Relaxed point defects in HfZrO4 (P21)

Each is one defect in a periodic cell, named by the atoms that it adds and removes. Nearby atoms may have rearranged, and its site needn't be the most stable one. Unless it was free, the lattice is the bulk crystal's, which may come from another functional.

One interstitial O atom (Hf32O129Zr32, charge -2), relaxed in r2SCAN:
193
Lattice="10.1029 -10.1568 -0.0008 -10.1029 -10.1568 0.0008 -10.0984 0 -10.5327" pbc="T T T"
Hf -13.959 -15.247 -10.368
Hf -13.971 -10.164 -10.358
Hf -3.892 -10.192 -10.363
Hf -19.014 -10.147 -10.355
Hf -8.954 -10.056 -10.382
Hf -13.954 -5.096 -10.413
Hf -8.924 -5.062 -10.377
Hf -8.87 -15.336 -10.23
O -7.975 -17.268 -9.996
O -7.896 -11.688 -9.859
O -2.921 -6.927 -9.888
O -7.899 -1.826 -9.855
O -12.938 -11.959 -9.843
O -2.818 -11.939 -9.828
O -12.975 -6.902 -9.831
O -7.902 -6.856 -9.849
O -5.034 -13.944 -9.44
O -5.26 -8.895 -9.356
O -5.221 -3.81 -9.351
O -10.206 -13.942 -9.328
O -15.346 -8.886 -9.337
O -0.193 -8.899 -9.34
O -10.329 -8.838 -9.325
O -10.283 -3.792 -9.347
O -10.483 -16.562 -9.233
O -5.3 -16.492 -9.186
O -15.325 -11.429 -9.124
O -10.299 -11.386 -9.142
O -5.235 -11.447 -9.075
O -0.165 -11.423 -9.138
O -10.288 -6.321 -9.142
O -5.246 -6.341 -9.137
O -7.419 -13.829 -8.957
O -7.948 -19.681 -8.602
O -2.841 -14.566 -8.624
O -12.945 -14.539 -8.626
O -2.893 -9.451 -8.612
O -13.01 -9.446 -8.604
O -7.95 -9.358 -8.611
O -7.939 -4.371 -8.619
O -8.486 -15.689 -8.207
Zr -8.915 -17.737 -8.093
Zr -13.947 -12.7 -8.076
Zr -3.87 -12.736 -8.071
Zr -8.887 -12.597 -8.12
Zr -14.013 -7.583 -8.068
Zr -8.922 -7.574 -8.064
Zr -3.858 -7.61 -8.087
Zr -8.907 -2.524 -8.077
Zr -6.443 -15.317 -7.787
Zr -1.174 -10.145 -7.752
Zr -11.196 -15.235 -7.745
Zr -16.333 -10.138 -7.723
Zr -11.298 -10.117 -7.73
Zr -6.246 -10.127 -7.75
Zr -11.278 -5.069 -7.737
Zr -6.227 -5.062 -7.744
O -7.064 -17.358 -7.225
O -12.265 -11.968 -7.194
O -2.142 -11.996 -7.204
O -12.27 -6.922 -7.196
O -7.212 -6.878 -7.191
O -2.178 -6.917 -7.198
O -7.191 -1.854 -7.207
O -7.268 -11.851 -7.115
O -4.933 -13.966 -6.715
O -9.896 -13.909 -6.672
O -9.925 -8.857 -6.677
O -4.874 -8.879 -6.683
O 0.192 -8.879 -6.669
O -9.917 -3.799 -6.678
O -4.86 -3.808 -6.692
O -14.925 -8.902 -6.649
O -4.87 -16.495 -6.485
O -14.95 -11.435 -6.459
O -9.93 -11.38 -6.466
O -4.855 -11.423 -6.46
O 0.208 -11.42 -6.475
O -9.916 -6.334 -6.462
O -4.852 -6.335 -6.481
O 0.103 -6.354 -6.393
O -7.288 -14.493 -6.008
O -2.223 -14.478 -5.979
O -12.293 -9.423 -5.951
O -7.261 -9.365 -5.963
O -2.204 -9.436 -5.978
O -7.251 -4.331 -5.976
O -2.188 -4.321 -5.993
O 2.897 -9.509 -5.919
Hf -11.273 -12.679 -5.453
Hf -6.221 -12.696 -5.473
Hf -1.174 -12.687 -5.455
Hf -6.202 -17.815 -5.425
Hf -11.283 -7.613 -5.436
Hf -6.222 -7.598 -5.448
Hf -1.197 -7.643 -5.432
Hf -6.224 -2.534 -5.444
Hf -8.958 -15.228 -5.113
Hf -3.902 -15.233 -5.131
Hf -13.972 -10.172 -5.088
Hf -3.887 -10.161 -5.109
Hf 1.178 -10.16 -5.099
Hf -8.919 -10.149 -5.109
Hf -8.93 -5.066 -5.103
Hf -3.858 -5.066 -5.123
O -2.865 -17.035 -4.582
O -7.896 -11.954 -4.561
O -2.843 -11.951 -4.571
O 2.202 -11.966 -4.569
O -7.902 -6.859 -4.577
O -2.848 -6.867 -4.569
O 2.201 -6.886 -4.61
O -2.85 -1.805 -4.562
O -5.253 -13.965 -4.091
O -0.203 -13.959 -4.084
O -10.289 -8.877 -4.076
O -5.249 -8.885 -4.08
O -0.193 -8.885 -4.068
O -5.239 -3.81 -4.102
O -0.205 -3.802 -4.076
O 4.868 -8.908 -4.048
O -5.234 -16.506 -3.872
O -0.187 -16.496 -3.873
O -10.281 -11.422 -3.866
O -5.224 -11.435 -3.871
O -0.186 -11.419 -3.873
O -5.223 -6.35 -3.898
O 4.867 -11.438 -3.845
O -0.171 -6.347 -3.836
O -7.949 -14.533 -3.368
O -2.895 -14.531 -3.356
O 2.15 -14.522 -3.363
O -2.89 -9.442 -3.359
O -2.894 -4.377 -3.354
O -2.879 -19.597 -3.349
O -7.951 -9.463 -3.342
O 2.156 -9.462 -3.335
Zr -3.871 -17.769 -2.804
Zr -8.913 -12.682 -2.812
Zr -3.854 -12.699 -2.808
Zr 1.175 -12.684 -2.798
Zr -8.924 -7.601 -2.8
Zr -3.876 -7.606 -2.814
Zr 1.198 -7.605 -2.811
Zr -3.894 -2.546 -2.77
Zr -6.233 -15.216 -2.484
Zr -1.165 -15.211 -2.467
Zr -11.287 -10.153 -2.469
Zr -6.237 -10.165 -2.486
Zr -1.187 -10.142 -2.477
Zr -6.243 -5.092 -2.511
Zr -1.177 -5.059 -2.481
Zr 3.862 -10.192 -2.428
O -7.161 -6.985 -1.999
O -2.156 -17.059 -1.941
O -7.191 -12.019 -1.942
O -2.155 -11.986 -1.926
O 2.871 -12.038 -1.888
O -2.172 -6.892 -1.924
O 2.891 -6.878 -1.943
O -2.162 -1.836 -1.93
O -4.91 -3.839 -1.458
O -4.865 -13.968 -1.419
O 0.161 -13.921 -1.425
O -9.927 -8.878 -1.412
O -4.86 -8.906 -1.42
O 5.225 -8.895 -1.411
O 0.15 -8.844 -1.424
O 0.191 -3.799 -1.418
O -4.861 -16.497 -1.22
O 0.216 -16.471 -1.216
O 5.215 -11.45 -1.159
O -9.899 -11.416 -1.205
O -4.845 -11.433 -1.203
O 0.184 -11.378 -1.203
O -4.84 -6.368 -1.243
O 0.19 -6.329 -1.198
O 2.835 -14.643 -0.75
O -2.197 -14.487 -0.705
O -7.219 -9.495 -0.715
O -2.207 -9.41 -0.705
O 7.886 -9.445 -0.712
O 2.814 -9.335 -0.742
O -2.192 -4.318 -0.72
O 2.858 -4.337 -0.713
Hf -1.189 -17.779 -0.195
Hf -6.214 -12.696 -0.178
Hf -1.145 -12.693 -0.179
Hf -6.211 -7.657 -0.217
Hf -1.193 -7.595 -0.18
Hf 3.879 -7.603 -0.183
Hf -1.167 -2.521 -0.173
Hf 3.743 -12.825 -0.041
